Relaxed structures: P21/c MoO2(010) on I4/mcm CuAl2(110)

3 cells of MoO2(010) on 4 of CuAl2(110), with [201] along [001]; the film is strained by +0.5% and −0.2% in the plane and −0.3% along its normal. The learned potential PET-MAD placed the film on the substrate, for up to three pairs of terminations. DFT then relaxed up to 6 Å on each side of the interface, with the rest of the substrate held and the rest of the film rigid, and the same atoms of each slab alone.

The strained slab of P21/c MoO2(010) alone (30 Mo and 60 O atoms), relaxed in r2SCAN+rVV10:
90
Lattice="9.5824 0 0 4.7912 8.4711 0 0 0 25.6" pbc="T T F"
O 4.902 1.001 6.73
O 9.693 3.825 6.73
O 4.902 6.649 6.73
O 2.489 2.488 6.755
O 7.281 5.311 6.755
O 12.072 8.135 6.755
Mo 3.501 1.397 8.003
Mo 8.292 4.221 8.003
Mo 13.083 7.045 8.003
Mo 5.933 0.101 8.072
Mo 10.724 2.925 8.072
Mo 5.933 5.749 8.072
O 1.656 1.123 8.715
O 6.447 3.947 8.715
O 11.239 6.77 8.715
O 8.932 2.466 8.77
O 4.141 5.29 8.77
O 8.932 8.114 8.77
O 4.125 2.525 9.307
O 8.916 5.349 9.307
O 13.707 8.173 9.307
O 6.595 1.277 9.374
O 11.386 4.101 9.374
O 6.594 6.925 9.374
Mo 0.987 0.162 10.373
Mo 8.416 1.321 10.418
Mo 5.778 2.985 10.373
Mo 3.625 4.144 10.418
Mo 10.569 5.809 10.373
Mo 8.416 6.968 10.418
O 2.853 0.186 11.284
O 7.645 3.01 11.284
O 12.436 5.834 11.284
O 10.054 1.782 11.399
O 5.263 4.606 11.399
O 10.054 7.43 11.399
O 5.257 1.761 11.736
O 10.048 4.584 11.736
O 5.257 7.408 11.736
O 7.646 0.17 11.817
O 2.854 2.993 11.817
O 7.645 5.817 11.817
Mo 5.826 0.195 12.832
Mo 3.621 1.311 12.759
Mo 10.618 3.019 12.832
Mo 8.412 4.134 12.759
Mo 5.826 5.843 12.832
Mo 13.204 6.958 12.759
O 1.823 1.361 13.805
O 6.614 4.184 13.805
O 11.405 7.008 13.805
O 8.996 2.603 13.894
O 4.205 5.427 13.894
O 8.996 8.251 13.894
O 4.205 2.582 14.154
O 8.996 5.405 14.154
O 13.788 8.229 14.154
O 6.603 1.357 14.267
O 11.394 4.181 14.267
O 6.603 7.004 14.267
Mo 1.035 0.19 15.168
Mo 8.427 1.336 15.228
Mo 5.826 3.014 15.168
Mo 3.636 4.159 15.228
Mo 10.617 5.838 15.168
Mo 8.427 6.983 15.228
O 2.85 0.149 16.269
O 10.037 1.739 16.346
O 7.641 2.973 16.269
O 5.246 4.562 16.346
O 12.432 5.796 16.269
O 10.037 7.386 16.346
O 5.262 1.783 16.672
O 10.053 4.606 16.672
O 5.262 7.43 16.672
O 7.676 0.234 16.75
O 2.885 3.058 16.75
O 7.676 5.881 16.75
Mo 3.536 1.332 17.549
Mo 8.327 4.155 17.549
Mo 13.118 6.979 17.549
Mo 5.822 0.121 17.637
Mo 10.613 2.945 17.637
Mo 5.822 5.769 17.637
O 2.059 1.714 18.715
O 6.85 4.538 18.715
O 11.642 7.362 18.715
O 4.625 0.705 18.99
O 9.416 3.529 18.99
O 4.625 6.353 18.99

The interface (48 Al, 24 Cu, 30 Mo and 60 O atoms), relaxed in r2SCAN+rVV10:
162
Lattice="9.5824 0 0 4.7912 8.4711 0 0 0 38.4" pbc="T T F"
Al 4.783 0.748 6.992
Al 9.574 0.748 6.992
Al 4.786 3.498 6.99
Al 9.577 3.498 6.99
Al 7.179 4.984 6.992
Al 11.97 4.984 6.992
Al 7.182 7.733 6.99
Al 11.973 7.733 6.99
Al 2.391 2.121 8.242
Al 7.183 2.121 8.242
Al 4.787 6.357 8.242
Al 9.578 6.357 8.242
Cu 1.195 0.005 9.127
Cu 3.589 0.005 9.129
Cu 5.986 0.005 9.127
Cu 8.381 0.005 9.129
Cu 3.59 4.241 9.127
Cu 5.985 4.24 9.129
Cu 8.381 4.241 9.127
Cu 10.776 4.24 9.129
Al 4.786 2.123 9.83
Al 9.577 2.123 9.83
Al 7.181 6.359 9.83
Al 11.973 6.359 9.83
Al 2.392 0.781 11.225
Al 7.184 0.781 11.225
Al 2.393 3.469 11.223
Al 7.185 3.469 11.223
Al 4.788 5.017 11.225
Al 9.579 5.017 11.225
Al 4.789 7.705 11.223
Al 9.58 7.705 11.223
Al 4.791 2.118 12.55
Al 9.582 2.118 12.55
Al 7.187 6.353 12.55
Al 11.978 6.353 12.55
Cu 1.199 -0.001 13.335
Cu 3.601 0.001 13.334
Cu 6.003 0.005 13.304
Cu 3.597 4.247 13.347
Cu 5.995 4.238 13.335
Cu 8.395 4.246 13.295
Cu 10.787 4.239 13.324
Cu 13.185 8.468 13.318
Al 2.399 2.123 14.039
Al 7.213 2.122 14.062
Al 4.807 6.36 14.072
Al 9.606 6.358 14.069
Al 4.849 0.805 15.379
Al 9.568 0.769 15.434
Al 9.592 3.47 15.401
Al 7.252 5.008 15.4
Al 11.983 7.688 15.403
Al 7.222 7.774 15.443
Al 4.85 3.55 15.467
Al 11.96 4.982 15.464
Al 2.534 2.125 16.713
Al 7.453 2.153 16.707
Al 4.928 6.359 16.759
Al 9.859 6.376 16.759
Cu 1.241 0.096 17.474
Cu 3.74 0.084 17.492
Cu 6.116 0.13 17.506
Cu 10.815 4.017 17.535
Cu 3.631 4.275 17.508
Cu 6.145 4.343 17.539
Cu 13.214 8.291 17.489
Cu 8.536 4.347 17.565
Al 5.01 2.199 17.938
Al 7.375 6.425 17.89
Al 9.564 2.239 18.68
Al 12.287 6.477 18.829
O 5.709 3.392 19.289
O 0.899 0.794 19.384
O 3.185 4.809 19.437
O 10.597 6.274 19.375
O 7.872 7.343 19.374
O 8.071 1.845 19.587
Mo 8.788 0.068 20.33
Mo 3.99 2.919 20.336
Mo 8.829 5.727 20.312
Mo 6.165 1.77 20.416
Mo 10.917 4.572 20.424
Mo 6.163 7.486 20.463
O 6.86 0.038 21.22
O 2.095 2.837 21.21
O 6.89 5.705 21.193
O 4.48 1.284 21.337
O 9.259 4.06 21.311
O 4.5 6.9 21.329
O 4.514 4.132 21.703
O 9.27 6.947 21.719
O 2.096 0.075 21.841
O 9.255 1.252 21.835
O 6.888 2.9 21.823
O 11.691 5.693 21.839
Mo 6.147 4.599 22.72
Mo 10.928 7.404 22.731
Mo 3.949 0.063 22.807
Mo 1.336 1.769 22.761
Mo 8.712 2.873 22.825
Mo 3.941 5.701 22.806
O 3.174 1.751 23.714
O 7.966 4.583 23.705
O 12.761 7.398 23.706
O 5.583 0.518 23.817
O 10.359 3.36 23.82
O 5.582 6.173 23.815
O 5.588 3.352 24.13
O 10.374 6.175 24.137
O 0.806 0.542 24.162
O 3.171 4.565 24.231
O 7.961 7.395 24.231
O 7.963 1.753 24.253
Mo 8.735 0.069 25.151
Mo 6.149 1.777 25.224
Mo 3.944 2.893 25.151
Mo 10.94 4.601 25.224
Mo 8.735 5.716 25.151
Mo 6.149 7.425 25.224
O 6.936 0.119 26.197
O 2.145 2.943 26.197
O 6.936 5.766 26.197
O 4.527 1.362 26.286
O 9.318 4.186 26.286
O 4.527 7.009 26.286
O 9.319 1.34 26.546
O 4.528 4.164 26.546
O 9.319 6.987 26.546
O 2.134 0.115 26.659
O 6.925 2.939 26.659
O 11.717 5.763 26.659
Mo 3.959 0.094 27.62
Mo 1.357 1.772 27.56
Mo 8.75 2.918 27.62
Mo 6.148 4.596 27.56
Mo 3.959 5.741 27.62
Mo 10.94 7.42 27.56
O 5.568 0.497 28.737
O 3.172 1.731 28.661
O 10.359 3.321 28.737
O 7.964 4.555 28.661
O 5.568 6.145 28.737
O 12.755 7.379 28.661
O 0.793 0.541 29.064
O 7.998 1.816 29.142
O 5.585 3.365 29.064
O 3.207 4.64 29.142
O 10.376 6.189 29.064
O 7.998 7.464 29.142
Mo 8.649 0.09 29.941
Mo 3.858 2.914 29.941
Mo 8.649 5.738 29.941
Mo 6.144 1.704 30.029
Mo 10.935 4.527 30.029
Mo 6.144 7.351 30.029
O 7.173 0.473 31.107
O 2.382 3.297 31.107
O 7.173 6.12 31.107
O 4.947 2.288 31.382
O 9.738 5.111 31.382
O 4.947 7.935 31.382
